Relaxed surfaces of PBrS2Zn4 (Pmn21)

Miller indices refer to the conventional cell with roughly a = 7.8 Å, b = 6.8 Å, c = 6.4 Å. A slab's termination, or an adsorbate's site, needn't be the most stable one. Unless it was free, the lattice is the bulk crystal's, which may come from another functional.

A (110) slab (4 Br, 4 P, 8 S and 16 Zn atoms), relaxed in r2SCAN:
32
Lattice="6.4325 0 0 0 10.3505 0 0 0 23.3661" pbc="T T F"
Br 3.186 9.599 6.916
S 6.429 7.301 7.222
Zn 0.792 9.353 7.616
Zn 4.341 7.61 7.962
S 3.217 2.944 8.197
P 6.357 0.777 8.664
Zn 1.063 2.728 8.729
Zn 4.085 0.966 8.931
Zn 0.93 6.425 9.143
Zn 4.049 4.513 9.617
P 3.159 6.627 9.59
S 6.391 4.426 9.861
Zn 0.781 0.276 10.747
S 3.128 0.008 10.863
Zn 3.633 8.087 11.289
Br 6.348 8.192 11.28
Br 3.131 3.723 12.086
Zn 0.416 3.829 12.077
S 6.344 1.558 12.503
Zn 3.997 1.29 12.619
S 3.175 7.49 13.505
Zn 0.833 7.402 13.75
P 6.375 5.289 13.776
Zn 4.146 5.49 14.224
Zn 0.869 0.6 14.435
Zn 4.279 9.187 14.637
P 3.141 0.789 14.702
S 0 8.972 15.169
Zn 1.125 4.306 15.404
Zn 4.008 2.563 15.75
S 3.213 4.615 16.144
Br 6.402 2.317 16.45

A (120) slab (8 Br, 8 P, 16 S and 32 Zn atoms), relaxed in r2SCAN:
64
Lattice="6.4325 0 0 0 16.9998 0 0 0 27.5734" pbc="T T F"
S 0.037 4.352 6.849
Br 3.203 6.663 7.245
Zn 4.384 4.474 7.632
Zn 0.81 6.194 7.859
Zn 0.93 2.771 8.291
S 0.026 0.687 8.373
Zn 4.434 1.314 8.947
P 3.12 3.119 8.898
P 6.37 7.624 9.345
S 3.229 9.83 9.554
Zn 4.1 7.731 9.677
S 0.019 14.295 9.885
Zn 1.071 9.475 10.002
Br 3.197 16.509 10.315
Zn 0.435 16.528 10.354
Zn 4.418 14.233 10.718
Zn 3.568 4.023 10.976
Br 6.306 4.079 10.99
Zn 0.78 6.561 11.208
S 3.125 6.288 11.276
Zn 4.068 10.892 11.384
Zn 0.941 12.941 11.476
S 6.414 10.766 11.585
P 3.162 12.909 11.994
P 6.374 0.431 12.409
Zn 4.127 0.554 12.786
S 3.116 2.68 12.823
Zn 0.771 2.492 12.89
S 6.347 7.226 13.268
Zn 4.008 6.968 13.355
Br 3.145 9.427 13.521
Zn 0.443 9.533 13.519
Zn 3.659 13.769 14.054
Br 6.362 13.875 14.052
Zn 0.792 16.334 14.218
S 3.131 16.076 14.306
Zn 3.987 3.81 14.683
S 6.333 3.622 14.751
Zn 0.911 5.748 14.788
P 3.157 5.871 15.165
P 6.379 10.392 15.58
S 3.198 12.535 15.988
Zn 4.157 10.361 16.097
Zn 0.852 12.41 16.189
S 6.341 0.014 16.297
Zn 3.996 16.741 16.365
Br 3.09 2.223 16.583
Zn 0.351 2.279 16.598
Zn 1.202 9.069 16.856
Zn 3.651 6.774 17.219
Br 6.413 6.793 17.259
Zn 4.288 13.827 17.572
S 3.236 9.007 17.688
Zn 0.884 15.571 17.896
S 0.012 13.471 18.019
P 3.154 15.678 18.228
Zn 1.218 4.988 18.626
P 6.336 3.183 18.676
S 3.242 5.615 19.201
Zn 4.147 3.531 19.283
Zn 4.026 0.108 19.714
Zn 1.168 1.828 19.942
Br 6.42 16.639 20.329
S 3.253 1.95 20.724

A (010) slab (4 Br, 4 P, 8 S and 16 Zn atoms), relaxed in r2SCAN:
32
Lattice="6.4325 0 0 0 7.7859 0 0 0 25.4429" pbc="T T F"
S 0.062 1.89 6.82
S 0.062 5.896 6.82
Zn 4.453 2.219 7.548
Zn 4.453 5.567 7.548
Zn 0.921 3.893 7.563
Zn 0.468 0 8.128
Br 3.221 0 8.089
P 3.129 3.893 8.212
P 6.377 0 10.371
Zn 3.597 3.893 10.468
Br 6.323 3.893 10.49
Zn 4.136 0 10.793
Zn 0.786 1.7 11.627
Zn 0.786 6.086 11.627
S 3.126 1.936 11.651
S 3.126 5.85 11.651
S 6.343 1.957 13.791
Zn 4.002 2.193 13.816
Zn 4.002 5.593 13.816
S 6.343 5.829 13.791
Zn 0.92 3.893 14.65
Zn 0.381 0 14.975
Br 3.106 0 14.953
P 3.161 3.893 15.072
P 6.345 0 17.231
Zn 3.684 3.893 17.315
Br 0.005 3.893 17.354
Zn 4.137 0 17.88
Zn 1.236 1.674 17.895
Zn 1.236 6.112 17.895
S 3.278 2.003 18.623
S 3.278 5.783 18.623

A (230) slab (12 Br, 12 P, 24 S and 48 Zn atoms), relaxed in r2SCAN:
96
Lattice="6.4325 0 0 0 27.0488 0 0 0 25.8109" pbc="T T F"
P 0.056 23.973 6.714
S 0.037 3.836 6.788
Br 3.215 6.165 6.954
S 3.203 26.426 6.998
Zn 1.016 25.915 7.344
Zn 4.435 24.566 7.391
Zn 4.388 3.987 7.586
Zn 0.823 5.765 7.594
Zn 0.989 2.508 8.425
Zn 4.108 0.67 8.604
S 0 0.466 8.838
S 0.013 14.001 8.77
Zn 0.751 23.437 8.796
P 6.373 7.324 8.941
S 3.23 9.558 8.895
Br 3.188 16.332 8.93
P 3.187 2.739 8.998
Br 6.324 20.776 8.977
S 3.163 23.181 9.009
Zn 4.095 7.464 9.204
Zn 1.077 9.228 9.371
Zn 4.362 14.146 9.562
Zn 0.767 15.95 9.555
Zn 4.007 21.21 9.569
Zn 0.94 12.774 10.5
Zn 4.058 10.809 10.599
S 6.403 10.677 10.822
Zn 3.597 3.86 10.948
S 3.138 6.178 10.945
Zn 0.797 6.46 10.901
S 6.362 24.227 10.878
Zn 0.429 26.537 10.931
Br 6.337 3.998 10.986
P 3.169 12.894 10.978
P 6.383 17.474 10.964
S 3.144 19.68 10.996
Zn 4.021 24.062 11.037
Br 3.139 26.507 10.958
Zn 0.789 19.595 11.087
Zn 4.108 17.531 11.177
Zn 0.876 23.032 12.643
S 6.344 20.862 12.832
Zn 3.995 21.021 12.807
P 6.357 0.564 12.882
Zn 4.014 7.071 12.898
S 6.354 7.369 12.876
Br 3.141 9.585 12.879
Zn 0.437 9.683 12.887
Zn 3.653 14.004 12.924
Br 6.357 14.102 12.931
S 3.137 16.318 12.934
Zn 0.798 16.616 12.913
P 3.141 23.123 12.929
Zn 0.779 2.666 13.004
S 3.128 2.825 12.979
Zn 4.092 0.655 13.168
Zn 0.892 6.156 14.634
Zn 4.005 4.092 14.724
S 6.361 4.007 14.815
P 3.167 6.213 14.847
P 6.385 10.793 14.833
Br 3.121 19.689 14.825
Zn 0.804 26.674 14.774
Zn 4.014 17.227 14.91
S 6.354 17.509 14.866
Zn 0.381 19.827 14.863
Zn 3.645 24.199 14.88
Br 6.355 24.229 14.853
S 3.146 26.509 14.932
S 3.187 13.01 14.989
Zn 0.841 12.878 15.212
Zn 4.157 10.913 15.311
Zn 0.791 2.477 16.242
Zn 1.145 9.541 16.249
Zn 3.983 7.737 16.256
Zn 4.294 14.459 16.44
Zn 0.879 16.223 16.607
S 6.38 0.506 16.802
Br 3.108 2.911 16.834
P 6.403 20.948 16.813
Br 6.404 7.355 16.881
S 0.013 14.129 16.916
P 3.157 16.363 16.87
Zn 3.968 0.25 17.015
S 3.229 9.686 17.041
S 3.216 23.221 16.973
Zn 0.892 23.017 17.207
Zn 4.205 21.179 17.386
Zn 4.039 17.923 18.217
Zn 1.172 19.7 18.225
Zn 1.219 26.17 18.42
Zn 4.232 24.821 18.467
S 6.419 24.31 18.813
Br 6.431 17.522 18.857
S 3.253 19.851 19.023
P 3.273 26.763 19.097
